Relaxed point defects in HfGeSe3 (Pnma)

Each is one defect in a periodic cell, named by the atoms that it adds and removes. Nearby atoms may have rearranged, and its site needn't be the most stable one. Unless it was free, the lattice is the bulk crystal's, which may come from another functional.

Se in place of one Ge atom (Ge11Hf12Se37, charge +1, atomic moments summing to 0.7 μB), loosely relaxed in r2SCAN+rVV10:
60
Lattice="9.7142 0 0 0 11.2331 0 0 0 14.2918" pbc="T T T"
Se 6.523 0.935 0.222
Se 6.535 4.687 0.211
Se 6.534 8.414 0.218
Hf 1.535 4.676 0.705
Hf 1.533 8.419 0.702
Hf 1.57 0.931 0.761
Se 9.592 2.796 1.623
Se 9.586 6.547 1.62
Se 9.594 10.297 1.627
Ge 4.261 2.83 2.12
Ge 4.24 6.554 2.131
Ge 4.263 10.277 2.117
Se 2.736 4.684 3.045
Se 2.737 8.424 3.041
Se 2.789 0.937 3.055
Se 7.594 0.94 4.131
Se 7.555 4.69 4.166
Se 7.556 8.421 4.169
Ge 9.092 2.823 5.038
Ge 9.065 6.555 5.025
Ge 9.091 10.293 5.04
Se 4.781 2.823 5.464
Se 4.783 10.279 5.466
Se 4.718 6.553 5.573
Hf 6.419 0.94 6.469
Hf 6.363 4.697 6.518
Hf 6.368 8.41 6.522
Se 1.705 0.941 6.728
Se 1.611 4.689 6.88
Se 1.612 8.417 6.885
Se 8.035 2.809 7.41
Se 8.03 6.55 7.447
Se 8.034 10.299 7.41
Hf 3.324 2.764 7.606
Hf 3.321 10.341 7.602
Hf 3.282 6.548 7.813
Se 4.909 0.94 8.693
Se 4.871 4.635 8.774
Se 4.865 8.474 8.771
Ge 0.505 4.676 9.198
Ge 0.51 8.422 9.205
Se 0.661 0.926 9.776
Se 2.129 2.761 10.133
Se 2.01 6.548 10.135
Se 2.139 10.333 10.137
Se 7.036 6.549 11.236
Se 7.047 2.792 11.255
Se 7.045 10.3 11.261
Ge 5.518 0.931 12.136
Ge 5.531 4.676 12.116
Ge 5.53 8.419 12.123
Se 0.146 4.669 12.698
Se 0.144 8.437 12.697
Se 0.153 0.934 12.759
Hf 8.191 2.82 13.637
Hf 8.226 6.548 13.612
Hf 8.19 10.276 13.644
Se 3.194 2.803 14.072
Se 3.188 6.548 14.071
Se 3.193 10.293 14.07

Hf in place of one Se atom (Ge12Hf13Se35, charge +2), loosely relaxed in r2SCAN+rVV10:
60
Lattice="9.7142 0 0 0 11.2331 0 0 0 14.2918" pbc="T T T"
Se 6.492 0.941 0.329
Se 6.505 4.689 0.347
Se 6.504 8.426 0.349
Hf 1.364 0.942 0.641
Hf 1.482 4.685 0.749
Hf 1.481 8.43 0.746
Se 9.554 2.797 1.708
Se 9.554 6.552 1.702
Se 9.556 10.309 1.706
Ge 4.243 2.898 2.134
Ge 4.244 10.215 2.129
Ge 4.207 6.554 2.189
Se 2.719 0.942 3.036
Se 2.704 4.687 3.093
Se 2.706 8.429 3.089
Se 7.514 4.584 4.128
Se 7.54 8.506 4.129
Se 7.429 0.918 4.17
Ge 9.036 2.711 4.94
Ge 9.037 6.536 4.852
Ge 9.06 10.38 4.961
Se 4.59 2.727 5.636
Se 4.752 6.545 5.556
Se 4.58 10.368 5.629
Hf 2.705 0.943 5.667
Hf 6.37 4.713 6.529
Hf 6.372 8.383 6.511
Hf 6.423 0.932 6.654
Se 1.784 4.664 6.914
Se 1.793 8.418 6.892
Se 8.059 6.548 7.301
Se 8.057 2.819 7.36
Se 8.056 10.265 7.366
Ge 1.38 0.907 7.876
Hf 3.336 6.542 7.898
Hf 3.447 2.884 8.114
Hf 3.47 10.204 8.1
Se 5.094 0.922 8.938
Se 5.098 4.735 8.851
Se 5.104 8.354 8.852
Ge 0.561 8.372 9.106
Ge 0.581 4.72 9.156
Se 1.718 2.568 9.948
Se 1.684 10.54 9.902
Se 2.097 6.566 10.184
Se 6.975 2.815 11.37
Se 6.966 6.555 11.369
Se 6.975 10.292 11.366
Ge 5.462 0.937 12.257
Ge 5.467 4.682 12.277
Ge 5.467 8.428 12.277
Se 0.075 0.944 12.724
Se 0.096 4.68 12.763
Se 0.095 8.436 12.761
Hf 8.135 2.821 13.704
Hf 8.184 6.552 13.692
Hf 8.135 10.284 13.702
Se 3.135 2.803 14.134
Se 3.143 6.553 14.134
Se 3.135 10.307 14.133

Hf in place of one Se atom (Ge12Hf13Se35, charge +4), loosely relaxed in r2SCAN+rVV10:
60
Lattice="9.7142 0 0 0 11.2331 0 0 0 14.2918" pbc="T T T"
Se 6.499 0.942 0.155
Se 6.484 4.707 0.185
Se 6.474 8.404 0.176
Hf 1.263 0.941 0.529
Hf 1.398 4.72 0.676
Hf 1.397 8.393 0.675
Se 9.493 2.767 1.576
Se 9.471 6.556 1.579
Se 9.493 10.346 1.572
Ge 4.111 6.553 2.293
Ge 3.479 2.561 2.353
Ge 3.487 10.55 2.351
Se 2.479 4.68 3.136
Se 2.484 8.433 3.132
Se 7.558 4.669 4.031
Se 7.586 8.431 4.037
Se 7.601 0.926 4.103
Hf 3.466 0.934 4.565
Ge 9.127 6.544 4.795
Ge 9.123 2.831 4.862
Ge 9.145 10.274 4.891
Se 4.843 2.84 5.491
Se 4.8 6.55 5.518
Se 4.839 10.256 5.49
Hf 6.533 4.763 6.435
Hf 6.537 8.322 6.43
Hf 6.631 0.926 6.533
Se 1.842 0.935 6.559
Se 1.734 4.67 6.942
Se 1.724 8.433 6.944
Se 8.168 2.844 7.305
Se 8.203 6.545 7.297
Se 8.165 10.248 7.319
Hf 3.377 6.554 7.814
Hf 3.394 2.837 7.855
Hf 3.392 10.26 7.854
Se 5.052 0.933 8.683
Se 5.067 4.645 8.672
Se 5.079 8.461 8.668
Ge 0.734 4.707 9.351
Ge 0.734 8.392 9.354
Ge 0.48 0.931 9.92
Se 2.212 2.767 10.182
Se 2.295 6.548 10.212
Se 2.217 10.326 10.184
Se 7.003 2.806 11.195
Se 6.974 6.556 11.176
Se 6.994 10.311 11.193
Ge 5.465 0.945 12.089
Ge 5.483 4.684 12.096
Ge 5.473 8.434 12.081
Se 0.113 0.936 12.557
Se 0.125 4.675 12.658
Se 0.127 8.441 12.66
Hf 8.154 6.559 13.505
Hf 8.069 2.872 13.553
Hf 8.057 10.241 13.554
Se 3.134 6.556 14.178
Se 3.198 2.76 14.284
Se 3.202 10.352 14.285

Hf in place of one Se atom (Ge12Hf13Se35, charge -2), relaxed in r2SCAN+rVV10:
60
Lattice="9.7142 0 0 0 11.2331 0 0 0 14.2918" pbc="T T T"
Se 6.655 4.675 0.223
Se 6.659 8.439 0.226
Se 6.656 0.934 0.274
Hf 1.581 4.688 0.743
Hf 1.585 8.426 0.741
Hf 1.762 0.937 1.035
Se 9.623 6.555 1.636
Se 9.694 2.809 1.743
Se 9.695 10.298 1.739
Ge 4.06 2.773 2.224
Ge 4.087 10.313 2.221
Ge 4.271 6.57 2.276
Se 2.743 4.721 3.089
Se 2.719 8.389 3.097
Se 7.419 0.934 4.018
Se 7.369 4.716 4.072
Se 7.4 8.389 4.071
Hf 3.464 0.938 4.206
Ge 8.891 2.845 4.919
Ge 8.923 6.545 4.949
Ge 8.906 10.27 4.932
Se 4.567 2.929 5.456
Se 4.574 10.177 5.453
Se 4.59 6.564 5.551
Se 1.635 0.934 5.961
Hf 6.153 0.941 6.349
Hf 6.25 4.665 6.481
Hf 6.269 8.457 6.478
Se 1.507 4.664 6.924
Se 1.492 8.445 6.957
Se 7.908 2.773 7.292
Se 7.915 6.548 7.334
Se 7.914 10.351 7.301
Hf 3.028 2.607 7.721
Hf 3.047 10.474 7.727
Hf 3.251 6.549 7.804
Se 4.858 0.947 8.638
Se 4.795 4.575 8.683
Se 4.82 8.51 8.685
Ge 0.901 0.9 9.149
Ge 0.542 4.638 9.306
Ge 0.556 8.472 9.363
Se 2.145 2.851 10.188
Se 2.041 6.544 10.157
Se 2.2 10.225 10.214
Se 7.118 6.552 11.241
Se 7.174 2.778 11.297
Se 7.169 10.333 11.293
Ge 5.65 0.942 12.201
Ge 5.644 4.65 12.151
Ge 5.646 8.46 12.156
Se 0.261 4.665 12.739
Se 0.26 8.439 12.733
Se 0.379 0.946 12.918
Hf 8.285 6.547 13.615
Hf 8.364 2.767 13.681
Hf 8.368 10.328 13.667
Se 3.266 6.557 14.145
Se 3.272 2.806 14.152
Se 3.268 10.304 14.151

Hf in place of one Se atom (Ge12Hf13Se35, charge +3, atomic moments summing to 0.7 μB), loosely relaxed in r2SCAN+rVV10:
60
Lattice="9.7142 0 0 0 11.2331 0 0 0 14.2918" pbc="T T T"
Se 6.5 0.938 0.352
Se 6.507 4.684 0.375
Se 6.503 8.425 0.373
Hf 1.359 0.941 0.649
Hf 1.494 4.682 0.757
Hf 1.496 8.427 0.754
Se 9.562 2.797 1.722
Se 9.567 6.55 1.721
Se 9.563 10.304 1.721
Ge 4.255 2.897 2.13
Ge 4.257 10.208 2.116
Ge 4.232 6.548 2.151
Se 2.711 0.941 3.073
Se 2.732 4.69 3.091
Se 2.739 8.42 3.084
Se 7.376 0.933 4.128
Se 7.485 4.581 4.099
Se 7.479 8.504 4.089
Ge 9.022 6.543 4.758
Ge 9.016 2.702 4.881
Ge 9.014 10.381 4.852
Se 4.573 2.728 5.646
Se 4.755 6.549 5.563
Se 4.557 10.37 5.647
Hf 2.69 0.948 5.669
Hf 6.405 4.736 6.51
Hf 6.397 8.382 6.501
Hf 6.435 0.929 6.628
Se 1.806 4.61 6.896
Se 1.813 8.486 6.894
Se 8.058 2.816 7.337
Se 8.087 6.558 7.278
Se 8.064 10.274 7.331
Hf 3.311 6.544 7.874
Ge 1.289 0.924 8.021
Hf 3.528 2.896 8.138
Hf 3.54 10.199 8.139
Se 5.131 0.93 8.942
Se 5.107 4.762 8.86
Se 5.107 8.328 8.863
Ge 0.543 4.711 9.11
Ge 0.538 8.391 9.095
Se 1.72 2.563 9.927
Se 1.719 10.525 9.925
Se 2.049 6.554 10.146
Se 6.966 2.813 11.387
Se 6.949 6.552 11.399
Se 6.965 10.29 11.382
Ge 5.459 0.936 12.297
Ge 5.459 4.675 12.32
Ge 5.457 8.43 12.314
Se 0.079 0.942 12.735
Se 0.097 4.679 12.774
Se 0.094 8.431 12.774
Hf 8.132 2.821 13.712
Hf 8.186 6.548 13.707
Hf 8.131 10.279 13.708
Se 3.139 2.794 14.145
Se 3.142 6.549 14.116
Se 3.138 10.31 14.138

Hf in place of one Se atom (Ge12Hf13Se35, charge +1, atomic moments summing to 0.6 μB), loosely relaxed in r2SCAN+rVV10:
60
Lattice="9.7142 0 0 0 11.2331 0 0 0 14.2918" pbc="T T T"
Se 6.507 0.939 0.306
Se 6.523 4.689 0.321
Se 6.522 8.423 0.323
Hf 1.385 0.941 0.643
Hf 1.488 4.685 0.739
Hf 1.488 8.428 0.737
Se 9.563 2.796 1.699
Se 9.564 6.551 1.692
Se 9.565 10.308 1.694
Ge 4.25 2.898 2.138
Ge 4.253 10.214 2.127
Ge 4.211 6.554 2.221
Se 2.744 0.937 3.024
Se 2.7 4.683 3.091
Se 2.704 8.432 3.087
Se 7.44 0.921 4.183
Se 7.553 4.577 4.167
Se 7.589 8.511 4.161
Ge 9.034 2.696 5.043
Ge 9.039 6.536 4.972
Ge 9.062 10.401 5.054
Se 4.559 2.772 5.63
Se 4.736 6.543 5.565
Se 4.562 10.324 5.631
Hf 2.718 0.942 5.68
Hf 6.356 4.683 6.54
Hf 6.345 8.426 6.509
Hf 6.327 0.943 6.617
Se 1.763 4.665 6.907
Se 1.768 8.409 6.883
Se 8.046 2.787 7.406
Se 8.025 6.553 7.354
Se 8.039 10.301 7.398
Ge 1.329 0.906 7.856
Hf 3.335 6.543 7.881
Hf 3.421 2.872 8.102
Hf 3.443 10.221 8.079
Se 5.079 8.362 8.846
Se 5.073 0.925 8.947
Se 5.071 4.721 8.861
Ge 0.552 4.72 9.13
Ge 0.53 8.372 9.08
Se 1.696 2.574 9.938
Se 1.661 10.535 9.886
Se 2.072 6.569 10.163
Se 6.997 6.554 11.349
Se 7.005 10.291 11.346
Se 7.009 2.814 11.351
Ge 5.488 0.938 12.216
Ge 5.492 4.681 12.24
Ge 5.49 8.426 12.242
Se 0.095 0.943 12.716
Se 0.116 4.677 12.746
Se 0.115 8.436 12.745
Hf 8.161 2.818 13.697
Hf 8.207 6.55 13.681
Hf 8.16 10.284 13.692
Se 3.151 2.805 14.127
Se 3.162 6.551 14.142
Se 3.149 10.303 14.122

Hf in place of one Se atom (Ge12Hf13Se35, charge -1, atomic moments summing to 0.6 μB), relaxed in r2SCAN+rVV10:
60
Lattice="9.7142 0 0 0 11.2331 0 0 0 14.2918" pbc="T T T"
Se 6.648 4.677 0.221
Se 6.657 8.442 0.227
Se 6.652 0.934 0.267
Hf 1.579 4.695 0.747
Hf 1.584 8.421 0.748
Hf 1.729 0.94 0.999
Se 9.621 6.555 1.645
Se 9.687 2.813 1.742
Se 9.692 10.298 1.742
Ge 4.042 2.749 2.192
Ge 4.288 6.57 2.235
Ge 4.086 10.333 2.176
Se 2.77 4.715 3.083
Se 2.75 8.403 3.09
Se 7.42 0.937 4.038
Se 7.352 4.71 4.074
Se 7.383 8.396 4.072
Hf 3.477 0.932 4.177
Ge 8.902 2.854 4.897
Ge 8.915 6.547 4.909
Ge 8.914 10.264 4.91
Se 4.599 2.881 5.484
Se 4.605 10.214 5.486
Se 4.596 6.556 5.551
Se 1.651 0.933 5.945
Hf 6.251 0.936 6.416
Hf 6.259 4.697 6.5
Hf 6.278 8.407 6.497
Se 1.498 4.671 6.94
Se 1.48 8.436 6.959
Se 7.926 2.79 7.31
Se 7.932 6.542 7.345
Se 7.928 10.321 7.319
Hf 3.007 2.621 7.734
Hf 3.016 10.464 7.735
Hf 3.235 6.552 7.82
Se 4.837 0.94 8.642
Se 4.783 4.571 8.684
Se 4.805 8.523 8.681
Ge 0.887 0.911 9.137
Ge 0.542 4.645 9.344
Ge 0.554 8.461 9.382
Se 2.135 2.845 10.203
Se 2.058 6.544 10.175
Se 2.172 10.241 10.218
Se 7.117 6.555 11.24
Se 7.177 2.78 11.291
Se 7.172 10.332 11.288
Ge 5.643 4.653 12.147
Ge 5.649 0.944 12.19
Ge 5.644 8.463 12.156
Se 0.259 4.668 12.746
Se 0.258 8.438 12.738
Se 0.371 0.95 12.901
Hf 8.28 6.546 13.611
Hf 8.35 2.772 13.675
Hf 8.359 10.323 13.66
Se 3.268 2.809 14.139
Se 3.26 6.557 14.13
Se 3.255 10.305 14.133

Hf in place of one Ge atom (Ge11Hf13Se36, charge +2), loosely relaxed in r2SCAN+rVV10:
60
Lattice="9.7142 0 0 0 11.2331 0 0 0 14.2918" pbc="T T T"
Se 6.577 0.935 0.326
Se 6.595 4.693 0.311
Se 6.593 8.412 0.308
Hf 1.63 0.934 0.803
Hf 1.595 4.698 0.81
Hf 1.593 8.407 0.813
Se 9.629 2.798 1.739
Se 9.624 6.548 1.73
Se 9.625 10.3 1.74
Ge 4.32 2.823 2.215
Ge 4.318 10.283 2.216
Ge 4.286 6.556 2.274
Se 2.838 0.938 3.122
Se 2.79 4.67 3.153
Se 2.786 8.44 3.157
Se 7.431 0.937 4.118
Se 7.422 4.645 4.122
Se 7.422 8.451 4.123
Ge 9.131 2.792 4.439
Ge 9.126 10.307 4.443
Ge 9.01 6.546 4.745
Se 4.778 2.786 5.614
Se 4.802 6.558 5.631
Se 4.78 10.311 5.616
Se 1.823 0.934 6.504
Hf 6.376 0.941 6.622
Hf 6.363 4.702 6.574
Hf 6.378 8.409 6.581
Se 1.734 4.729 6.781
Se 1.728 8.373 6.78
Se 8.08 6.548 7.323
Se 8.158 2.768 7.466
Se 8.148 10.336 7.461
Hf 3.313 2.857 7.827
Hf 3.321 10.235 7.824
Hf 3.283 6.549 7.891
Hf 0.202 0.927 8.384
Se 4.854 0.935 8.822
Se 4.925 4.643 8.848
Se 4.925 8.458 8.85
Ge 0.481 4.786 9.016
Ge 0.477 8.321 9.015
Se 1.567 2.622 9.843
Se 1.572 10.47 9.844
Se 1.998 6.558 10.131
Se 7.044 2.798 11.346
Se 7.086 6.548 11.323
Se 7.049 10.301 11.342
Ge 5.565 8.401 12.247
Ge 5.535 0.931 12.269
Ge 5.562 4.699 12.253
Se 0.212 4.659 12.814
Se 0.213 8.448 12.816
Se 0.202 0.937 12.85
Hf 8.225 2.805 13.677
Hf 8.27 6.552 13.672
Hf 8.225 10.297 13.675
Se 3.23 2.819 14.166
Se 3.244 6.552 14.193
Se 3.23 10.28 14.166

Ge in place of one Se atom (Ge13Hf12Se35, charge -2), loosely relaxed in r2SCAN+rVV10:
60
Lattice="9.7142 0 0 0 11.2331 0 0 0 14.2918" pbc="T T T"
Se 6.499 0.935 0.098
Se 6.504 4.678 0.098
Se 6.504 8.422 0.098
Hf 1.46 0.937 0.684
Hf 1.476 4.683 0.693
Hf 1.474 8.431 0.694
Se 9.52 2.811 1.603
Se 9.516 6.549 1.59
Se 9.516 10.288 1.602
Ge 4.131 2.801 2.346
Ge 4.14 6.553 2.37
Ge 4.13 10.294 2.364
Se 2.565 0.936 3.109
Se 2.575 4.672 3.115
Se 2.564 8.43 3.123
Se 7.565 4.641 4.115
Se 7.577 8.455 4.114
Se 7.915 0.932 4.309
Ge 8.979 6.548 4.922
Ge 9.419 2.678 5.441
Se 4.758 2.761 5.494
Se 4.67 6.546 5.513
Se 4.758 10.328 5.486
Ge 9.451 10.445 5.454
Hf 6.372 4.689 6.379
Hf 6.379 8.412 6.372
Hf 6.426 0.932 6.456
Ge 1.562 0.934 6.629
Se 1.64 4.721 6.933
Se 1.628 8.387 6.951
Se 8.017 6.546 7.326
Se 7.971 2.828 7.506
Se 7.978 10.265 7.501
Hf 3.211 2.739 7.744
Hf 3.216 10.351 7.742
Hf 3.387 6.549 7.859
Se 4.932 0.942 8.697
Se 4.975 4.643 8.691
Se 4.982 8.461 8.686
Ge 0.679 0.932 9.062
Ge 0.66 4.693 9.307
Ge 0.663 8.409 9.332
Se 2.133 2.796 10.13
Se 2.146 10.302 10.133
Se 2.197 6.543 10.22
Se 7.107 2.806 11.164
Se 7.098 6.549 11.153
Se 7.109 10.295 11.162
Ge 5.55 0.937 11.916
Ge 5.549 4.675 11.941
Ge 5.552 8.429 11.939
Se 0.155 0.935 12.672
Se 0.158 4.678 12.67
Se 0.156 8.426 12.671
Hf 8.209 2.795 13.588
Hf 8.198 6.546 13.575
Hf 8.207 10.298 13.587
Se 3.168 2.806 14.17
Se 3.184 6.553 14.191
Se 3.173 10.296 14.179

Ge in place of one Se atom (Ge13Hf12Se35, charge -1, atomic moments summing to 0.6 μB), relaxed in r2SCAN+rVV10:
60
Lattice="9.7142 0 0 0 11.2331 0 0 0 14.2918" pbc="T T T"
Se 6.492 0.934 0.141
Se 6.503 4.675 0.142
Se 6.501 8.427 0.138
Hf 1.461 0.934 0.678
Hf 1.472 4.675 0.692
Hf 1.472 8.43 0.693
Se 9.515 2.805 1.59
Se 9.516 6.549 1.582
Se 9.514 10.291 1.589
Ge 4.128 2.808 2.261
Ge 4.129 6.552 2.273
Ge 4.128 10.291 2.27
Se 2.595 0.936 3.083
Se 2.594 4.676 3.097
Se 2.592 8.425 3.101
Se 7.685 4.642 4.197
Se 7.636 8.436 4.173
Se 7.819 0.932 4.254
Ge 9.076 6.564 5.063
Ge 9.267 2.744 5.313
Ge 9.325 10.365 5.313
Se 4.768 2.785 5.492
Se 4.718 6.539 5.51
Se 4.754 10.321 5.479
Hf 6.373 8.419 6.434
Hf 6.416 0.938 6.478
Hf 6.356 4.683 6.459
Ge 1.626 0.952 6.571
Se 1.646 4.704 6.93
Se 1.644 8.388 6.933
Se 8.011 6.558 7.402
Se 7.986 2.814 7.505
Se 8 10.277 7.482
Hf 3.284 10.328 7.738
Hf 3.291 2.765 7.762
Hf 3.346 6.544 7.821
Se 4.957 0.933 8.723
Se 4.968 4.667 8.733
Se 4.953 8.459 8.716
Ge 0.85 0.928 9.006
Ge 0.67 4.673 9.325
Ge 0.656 8.425 9.32
Se 2.167 10.301 10.144
Se 2.184 2.789 10.154
Se 2.189 6.553 10.19
Se 7.049 2.808 11.183
Se 7.045 6.549 11.176
Se 7.056 10.291 11.178
Ge 5.524 0.932 12.005
Ge 5.519 4.678 12.02
Ge 5.521 8.427 12.016
Se 0.142 0.936 12.668
Se 0.139 4.678 12.674
Se 0.139 8.425 12.677
Hf 8.187 2.794 13.578
Hf 8.177 6.548 13.573
Hf 8.186 10.304 13.576
Se 3.157 2.805 14.127
Se 3.16 6.55 14.142
Se 3.159 10.295 14.13

Ge in place of one Hf atom (Ge13Hf11Se36, charge -2), loosely relaxed in r2SCAN+rVV10:
60
Lattice="9.7142 0 0 0 11.2331 0 0 0 14.2918" pbc="T T T"
Se 6.527 0.942 0.241
Se 6.544 4.687 0.228
Se 6.543 8.421 0.233
Ge 1.511 0.926 0.68
Hf 1.547 4.641 0.676
Hf 1.558 8.458 0.678
Se 9.571 2.826 1.565
Se 9.581 6.558 1.566
Se 9.575 10.273 1.567
Ge 4.221 2.818 2.133
Ge 4.182 6.557 2.138
Ge 4.22 10.29 2.14
Se 2.688 4.689 3.048
Se 2.789 0.935 3.053
Se 2.688 8.42 3.057
Se 7.469 0.937 4.027
Se 7.475 4.691 4.033
Se 7.474 8.422 4.036
Ge 9.025 2.807 4.797
Ge 9.027 6.555 4.835
Ge 9.033 10.301 4.795
Se 4.699 2.808 5.535
Se 4.704 6.55 5.527
Se 4.702 10.295 5.534
Hf 6.367 0.939 6.441
Hf 6.369 4.676 6.44
Hf 6.368 8.43 6.445
Se 1.677 0.936 7.029
Se 1.677 4.678 7.001
Se 1.678 8.423 7.007
Se 8.063 2.808 7.26
Se 8.055 6.552 7.277
Se 8.063 10.299 7.256
Hf 3.369 2.805 7.829
Hf 3.374 6.547 7.823
Hf 3.369 10.296 7.827
Se 5.037 0.938 8.741
Se 5.038 4.685 8.739
Se 5.032 8.421 8.741
Ge 0.708 0.936 9.523
Ge 0.719 4.671 9.456
Ge 0.717 8.434 9.465
Se 2.264 6.551 10.236
Se 2.278 2.808 10.253
Se 2.28 10.294 10.253
Se 6.896 2.823 11.281
Se 6.923 6.542 11.275
Se 6.876 10.27 11.295
Ge 5.417 0.936 12.232
Ge 5.411 4.68 12.237
Ge 5.397 8.397 12.253
Se 0.068 0.937 12.605
Se 0.131 4.69 12.649
Se 0.133 8.428 12.65
Hf 8.214 2.804 13.594
Hf 8.196 6.567 13.593
Hf 8.213 10.326 13.595
Se 3.246 2.905 14.069
Se 3.193 6.552 14.061
Se 3.253 10.208 14.07

Ge in place of one Hf atom (Ge13Hf11Se36, charge -1, atomic moments summing to 0.7 μB), loosely relaxed in r2SCAN+rVV10:
60
Lattice="9.7142 0 0 0 11.2331 0 0 0 14.2918" pbc="T T T"
Se 6.522 0.933 0.222
Se 6.538 4.687 0.247
Se 6.529 8.423 0.244
Ge 1.468 0.94 0.704
Hf 1.528 4.68 0.686
Hf 1.545 8.441 0.678
Se 9.595 2.794 1.58
Se 9.566 6.556 1.595
Se 9.599 10.3 1.58
Ge 4.227 2.827 2.13
Ge 4.225 10.28 2.13
Ge 4.188 6.55 2.178
Se 2.724 0.938 2.966
Se 2.68 4.681 3.048
Se 2.685 8.427 3.045
Se 7.498 0.936 4.044
Se 7.512 4.686 4.038
Se 7.517 8.43 4.04
Ge 9.04 2.804 4.852
Ge 9.041 6.555 4.883
Ge 9.046 10.307 4.864
Se 4.698 2.806 5.527
Se 4.705 6.551 5.527
Se 4.7 10.299 5.527
Hf 6.372 0.941 6.435
Hf 6.376 4.68 6.427
Hf 6.377 8.429 6.429
Se 1.664 0.936 6.994
Se 1.682 4.677 6.977
Se 1.679 8.427 6.975
Se 8.054 2.809 7.285
Se 8.052 6.552 7.297
Se 8.051 10.299 7.288
Hf 3.36 2.797 7.829
Hf 3.362 6.551 7.827
Hf 3.357 10.3 7.828
Se 5.033 0.935 8.737
Se 5.027 4.679 8.727
Se 5.029 8.431 8.727
Ge 0.706 0.937 9.447
Ge 0.7 4.675 9.399
Ge 0.703 8.427 9.403
Se 2.244 2.814 10.232
Se 2.23 6.548 10.224
Se 2.243 10.29 10.233
Se 6.95 2.807 11.272
Se 6.936 6.548 11.283
Se 6.956 10.29 11.268
Ge 5.451 0.93 12.186
Ge 5.445 4.665 12.232
Ge 5.449 8.432 12.222
Se 0.134 0.938 12.705
Se 0.124 4.691 12.667
Se 0.136 8.424 12.661
Hf 8.193 2.807 13.6
Hf 8.205 6.56 13.602
Hf 8.196 10.293 13.601
Se 3.176 2.824 14.097
Se 3.211 6.547 14.081
Se 3.182 10.279 14.089
